Relaxed surfaces of InSc2Cu3O6 (P63/mcm)

Miller indices refer to the conventional cell with roughly a = 5.6 Å, c = 11.4 Å. A slab's termination, or an adsorbate's site, needn't be the most stable one. Unless it was free, the lattice is the bulk crystal's, which may come from another functional.

A (11-20) slab (24 Cu, 8 In, 48 O and 16 Sc atoms), relaxed in r2SCAN:
96
Lattice="9.7482 0 0 0 11.4282 0 0 0 25.2733" pbc="T T F"
O 1.671 1.036 7.532
O 8.077 1.036 7.532
O 1.671 4.679 7.532
O 8.077 4.679 7.532
O 4.874 1.045 7.598
Cu 1.675 2.857 7.584
Cu 4.874 2.857 7.645
Cu 8.073 2.857 7.584
O 4.874 4.669 7.598
In 0 0.196 8.437
In 0 5.518 8.437
Sc 3.263 0.236 8.459
Sc 6.486 0.236 8.459
Sc 3.263 5.479 8.459
Sc 6.486 5.479 8.459
O 1.64 6.744 9.32
O 8.108 6.744 9.32
O 4.874 6.753 9.254
Cu 4.874 8.571 9.342
O 1.64 10.398 9.32
O 4.874 10.389 9.254
O 8.108 10.398 9.32
Cu 1.61 8.571 9.425
Cu 8.138 8.571 9.425
O 3.213 1.028 10.331
O 6.535 1.028 10.331
Cu 3.207 2.857 10.326
Cu 6.541 2.857 10.326
O 3.213 4.686 10.331
O 6.535 4.686 10.331
O 0 1.032 10.427
O 0 4.682 10.427
Cu 0 2.857 10.472
Sc 1.614 5.799 11.225
In 4.874 5.812 11.222
Sc 8.135 5.799 11.225
Sc 1.614 11.343 11.225
In 4.874 11.331 11.222
Sc 8.135 11.343 11.225
O 0 6.756 12.17
O 3.208 6.754 12.216
O 6.541 6.754 12.216
Cu 0 8.571 12.173
Cu 3.185 8.571 12.249
Cu 6.563 8.571 12.249
O 0 10.387 12.17
O 3.208 10.389 12.216
O 6.541 10.389 12.216
Cu 1.689 2.857 13.025
Cu 8.059 2.857 13.025
O 1.667 1.04 13.057
O 4.874 1.042 13.103
O 8.082 1.04 13.057
Cu 4.874 2.857 13.1
O 1.667 4.675 13.057
O 4.874 4.673 13.103
O 8.082 4.675 13.057
Sc 3.261 0.085 14.048
Sc 6.488 0.085 14.048
Sc 3.261 5.629 14.048
Sc 6.488 5.629 14.048
In 0 0.097 14.051
In 0 5.617 14.051
O 4.874 6.746 14.846
Cu 4.874 8.571 14.801
O 4.874 10.396 14.846
O 1.661 6.742 14.942
O 8.088 6.742 14.942
Cu 1.667 8.571 14.947
Cu 8.081 8.571 14.947
O 1.661 10.4 14.942
O 8.088 10.4 14.942
Cu 3.264 2.857 15.849
Cu 6.484 2.857 15.849
Cu 0 2.857 15.931
O 0 1.039 16.019
O 3.234 1.03 15.953
O 6.514 1.03 15.953
O 0 4.675 16.019
O 3.234 4.684 15.953
O 6.514 4.684 15.953
Sc 1.612 5.95 16.814
In 4.874 5.91 16.836
Sc 8.137 5.95 16.814
Sc 1.612 11.193 16.814
In 4.874 11.233 16.836
Sc 8.137 11.193 16.814
Cu 0 8.571 17.628
O 3.203 6.75 17.742
O 6.545 6.75 17.742
O 0 6.759 17.675
Cu 3.199 8.571 17.69
Cu 6.549 8.571 17.69
O 0 10.383 17.675
O 3.203 10.393 17.742
O 6.545 10.393 17.742

A (21-30) slab (36 Cu, 12 In, 72 O and 24 Sc atoms), relaxed in r2SCAN with the first 64 atoms held:
144
Lattice="11.4282 0 0 0 14.8907 0 0 0 26.5435" pbc="T T F"
Cu 8.571 6.017 11.038
In 0 1.064 11.092
In 5.714 1.064 11.092
O 6.747 6.019 11.05
O 10.395 6.019 11.05
O 1.033 10.999 11.134
Cu 2.857 11.001 11.147
O 4.681 10.999 11.134
O 6.747 2.877 11.721
Cu 8.571 2.888 11.725
O 10.395 2.877 11.721
O 1.033 7.832 11.679
Cu 2.857 7.841 11.67
O 4.681 7.832 11.679
Sc 0 12.763 11.707
Sc 5.714 12.763 11.707
O 1.033 4.569 12.307
Cu 2.857 4.557 12.303
O 4.681 4.569 12.307
Sc 0 9.573 12.321
Sc 5.714 9.573 12.321
O 6.747 14.504 12.349
O 10.395 14.504 12.349
Cu 8.571 14.494 12.357
In 0 6.382 12.935
In 5.714 6.382 12.935
O 6.747 11.337 12.893
Cu 8.571 11.335 12.881
O 10.395 11.337 12.893
O 1.033 1.426 12.977
Cu 2.857 1.429 12.989
O 4.681 1.426 12.977
Sc 0 3.191 13.549
Sc 5.714 3.191 13.549
O 1.033 13.15 13.521
Cu 2.857 13.16 13.513
O 4.681 13.15 13.521
O 6.747 8.195 13.563
Cu 8.571 8.206 13.567
O 10.395 8.195 13.563
O 1.033 9.887 14.149
Cu 2.857 9.875 14.145
O 4.681 9.887 14.149
Sc 0 0 14.163
Sc 5.714 0 14.163
O 6.747 4.931 14.191
Cu 8.571 4.922 14.199
O 10.395 4.931 14.191
O 6.747 1.765 14.735
Cu 8.571 1.762 14.723
O 10.395 1.765 14.735
O 1.033 6.744 14.819
Cu 2.857 6.747 14.831
O 4.681 6.744 14.819
In 0 11.7 14.777
In 5.714 11.7 14.777
O 1.033 3.578 15.363
Cu 2.857 3.587 15.355
O 4.681 3.578 15.363
Sc 0 8.509 15.391
Sc 5.714 8.509 15.391
O 6.747 13.513 15.405
Cu 8.571 13.525 15.409
O 10.395 13.513 15.405
O 1.033 0.414 7.504
O 4.681 0.414 7.504
Cu 2.857 0.351 7.564
O 1.035 12.058 8.02
O 4.68 12.058 8.02
Cu 2.857 12.056 8.079
Sc 5.734 2.007 8.214
Sc 11.408 2.007 8.214
Sc 0.289 13.792 8.643
Sc 5.425 13.792 8.643
O 6.766 3.628 8.661
O 10.376 3.628 8.661
O 1.028 8.823 8.666
Cu 2.857 8.842 8.724
O 4.686 8.823 8.666
Cu 8.571 3.598 8.752
O 6.75 0.571 9.193
O 10.392 0.571 9.193
In 0.129 10.61 9.234
In 5.585 10.61 9.234
Cu 8.571 0.622 9.302
O 1.053 5.695 9.395
O 4.661 5.695 9.395
Cu 2.857 5.744 9.468
O 1.047 2.474 9.837
O 4.667 2.474 9.837
O 6.731 12.435 9.806
O 10.411 12.435 9.806
Cu 2.857 2.438 9.891
Sc 0.22 7.426 9.876
Sc 5.494 7.426 9.876
Cu 8.571 12.448 9.911
Sc 5.768 4.314 10.37
Sc 11.375 4.314 10.37
O 6.747 9.194 10.455
O 10.395 9.194 10.455
O 1.049 14.145 10.499
Cu 2.857 14.138 10.483
O 4.665 14.145 10.499
Cu 8.571 9.232 10.551
Cu 2.857 0.338 15.941
O 1.029 0.337 16.05
O 4.685 0.337 16.05
Cu 8.571 10.243 16.01
O 6.769 10.265 15.998
O 10.373 10.265 15.998
Sc 0.007 5.276 16.09
Sc 5.707 5.276 16.09
O 6.764 7.114 16.54
O 10.378 7.114 16.54
Cu 8.571 7.151 16.491
In 5.868 2.126 16.636
In 11.274 2.126 16.636
Cu 2.857 12.029 16.618
O 1.023 12.069 16.716
O 4.691 12.069 16.716
O 6.765 3.914 17.141
Cu 8.571 3.858 17.066
O 10.378 3.914 17.141
Cu 2.857 9.012 17.065
O 1.038 9.05 17.189
O 4.676 9.05 17.189
Sc 5.912 13.831 17.227
Sc 11.231 13.831 17.227
Cu 8.571 0.644 17.78
O 6.743 0.652 17.837
O 10.4 0.652 17.837
Cu 2.857 6.041 17.828
Sc 5.95 10.685 17.8
Sc 11.193 10.685 17.8
O 1.054 5.895 17.88
O 4.66 5.895 17.88
In 0.013 7.551 18.346
In 5.701 7.551 18.346
Cu 8.571 12.414 18.335
O 6.756 12.404 18.383
O 10.387 12.404 18.383
Cu 8.571 9.129 18.926
O 6.737 9.167 19.029
O 10.406 9.167 19.029
